Relaxed structures: BiSO3F

Films of BiSO3F were cut with (001), (010), (100) or (110) faces. Each has the bulk's composition, and bare surfaces. Indices refer to the conventional cell of the ordered crystal (P21/m). The in-plane lattice was held at the bulk's, and all atoms relaxed.

BiSO3F (P21/m), relaxed in r2SCAN:
{"group": "P2_1/m", "cell": {"a": 4.555, "b": 7.05, "c": 6.487, "beta": 90.6}, "sites": [["Bi", "2e", 0.0909, 0.25, 0.8434], ["F", "2e", 0.3789, 0.75, 0.1954], ["O", "2e", 0.1033, 0.25, 0.4962], ["O", "4f", 0.0569, 0.5838, 0.8134], ["S", "2e", 0.1402, 0.75, 0.6675]]}

The (001) surface of BiSO3F (P21/m), 12.9 Å film, relaxed in PBEsol:
24
Lattice="4.5537 0 0 0 7.0991 0 0 0 25.7463" pbc="T T F"
O 1.134 5.324 6.836
S 4.354 5.324 7.425
O 4.326 4.148 8.569
O 4.326 6.5 8.569
Bi 4.447 1.775 8.889
F 2.2 1.775 8.959
F 2.145 5.324 10.547
Bi 4.389 5.324 10.552
O 4.51 0.625 10.868
O 4.51 2.925 10.868
S 4.52 1.775 11.98
O 3.173 1.775 12.612
O 3.953 5.324 13.134
S 2.607 5.324 13.766
O 2.616 4.174 14.878
O 2.616 6.475 14.878
F 0.428 1.775 15.2
Bi 2.737 1.775 15.194
F 0.373 5.324 16.787
Bi 2.679 5.324 16.857
O 2.801 0.599 17.177
O 2.801 2.951 17.177
S 2.773 1.775 18.321
O 1.438 1.775 18.91

The (010) surface of BiSO3F (P21/m), 14.2 Å film, relaxed in PBEsol:
24
Lattice="6.5026 -0.0009 0 -0.463 4.5301 0 0 0 25.9937" pbc="T T F"
O 1.379 0.96 6.664
O 3.447 0.168 7.715
Bi 5.87 0.301 7.828
S 2.33 1.179 7.831
F 5.577 2.492 8
O 1.328 0.502 8.993
O 5.479 0.334 10.046
S 3.984 4.096 11.008
F 1.048 2.808 11.197
Bi 1.128 0.479 11.289
O 3.425 0.651 11.348
O 4.914 4.014 12.237
O 1.125 0.515 13.756
O 2.615 3.878 14.646
Bi 4.911 4.05 14.705
F 4.991 1.721 14.797
S 2.055 0.433 14.986
O 0.56 4.195 15.948
O 4.711 4.027 17.001
F 0.463 2.037 17.994
S 3.709 3.35 18.163
Bi 0.17 4.229 18.166
O 2.592 4.361 18.278
O 4.661 3.569 19.33

The (100) surface of BiSO3F (P21/m), 9.1 Å film, relaxed in PBEsol:
24
Lattice="7.0991 0 0 0 6.5026 0 0 0 21.2757" pbc="T T F"
F 5.324 0.739 6.602
S 5.324 3.863 7.695
O 1.775 2.748 7.79
Bi 1.775 5.088 7.936
O 4.147 4.846 8.071
O 6.502 4.846 8.071
O 0.612 0.685 8.472
O 2.938 0.685 8.472
Bi 5.324 0.482 8.611
O 5.324 2.82 8.801
S 1.775 1.672 8.867
F 1.775 4.836 9.969
F 5.324 0.28 11.307
S 5.324 3.443 12.408
O 1.775 2.295 12.474
Bi 1.775 4.633 12.665
O 4.161 4.43 12.803
O 6.487 4.43 12.803
O 0.597 0.269 13.205
O 2.952 0.269 13.205
Bi 5.324 0.027 13.34
O 5.324 2.367 13.486
S 1.775 1.253 13.58
F 1.775 4.377 14.674

The (100) surface of BiSO3F (P21/m), 9.1 Å film, relaxed in r2SCAN:
24
Lattice="7.0502 0 0 0 6.4764 0 0 0 21.2757" pbc="T T F"
F 5.288 0.703 6.658
O 1.763 2.757 7.741
S 5.288 3.846 7.689
Bi 1.763 5.072 7.832
O 4.114 4.81 8.069
O 6.461 4.81 8.069
O 0.604 0.719 8.441
O 2.921 0.719 8.441
Bi 5.288 0.492 8.664
S 1.763 1.693 8.826
O 5.288 2.802 8.788
F 1.763 4.845 9.852
F 5.288 0.249 11.423
S 5.288 3.402 12.45
O 1.763 2.293 12.488
Bi 1.763 4.603 12.611
O 4.129 4.376 12.835
O 6.447 4.376 12.835
O 0.589 0.284 13.206
O 2.936 0.284 13.206
Bi 5.288 0.023 13.444
O 5.288 2.338 13.535
S 1.763 1.249 13.586
F 1.763 4.391 14.617

The (110) surface of BiSO3F (P21/m), 7.6 Å film, relaxed in PBEsol:
24
Lattice="6.5026 -0.0005 0 -0.463 8.4213 0 0 0 19.604" pbc="T T F"
O 0.672 7.555 5.944
O 2.749 6.36 6.509
Bi 5.215 6.432 6.64
S 1.63 7.198 7.089
F 0.698 3.17 7.477
O 0.62 6.098 7.812
F 4.85 7.957 7.959
O 4.848 4.955 8.282
S 3.87 3.693 8.441
Bi 0.507 4.161 9.239
O 4.859 2.855 9.301
O 2.82 4.195 9.41
O 2.757 0.678 10.194
O 0.719 2.018 10.303
Bi 5.07 0.712 10.365
S 1.707 1.18 11.163
O 0.266 8.339 11.322
F 0.264 5.337 11.645
O 4.494 7.197 11.792
F 4.88 1.704 12.127
S 3.484 6.097 12.515
Bi -0.101 6.862 12.964
O 2.366 6.935 13.095
O 4.442 5.74 13.66

The (110) surface of BiSO3F (P21/m), 7.6 Å film, relaxed in r2SCAN:
24
Lattice="6.4764 0.1962 0 -0.2064 8.3906 0 0 0 19.604" pbc="T T F"
O 0.599 7.282 5.927
O 2.646 6.208 6.726
Bi 5.158 6.356 6.688
S 1.538 7.138 7.123
F 0.55 3.433 7.591
F 4.686 8.082 7.666
O 0.508 6.206 8.026
S 3.856 3.867 8.618
O 4.727 5.195 8.55
O 4.855 3.043 9.464
Bi 0.488 4.249 9.456
O 2.758 4.25 9.578
O 2.945 0.783 10.026
Bi 5.215 0.783 10.148
O 0.847 1.989 10.14
S 1.846 1.165 10.986
O 0.769 8.228 11.054
O 4.988 7.217 11.578
F 0.81 5.341 11.938
F 5.152 1.599 12.013
S 3.957 6.285 12.481
Bi 0.338 7.067 12.916
O 2.85 7.215 12.878
O 4.897 6.141 13.677
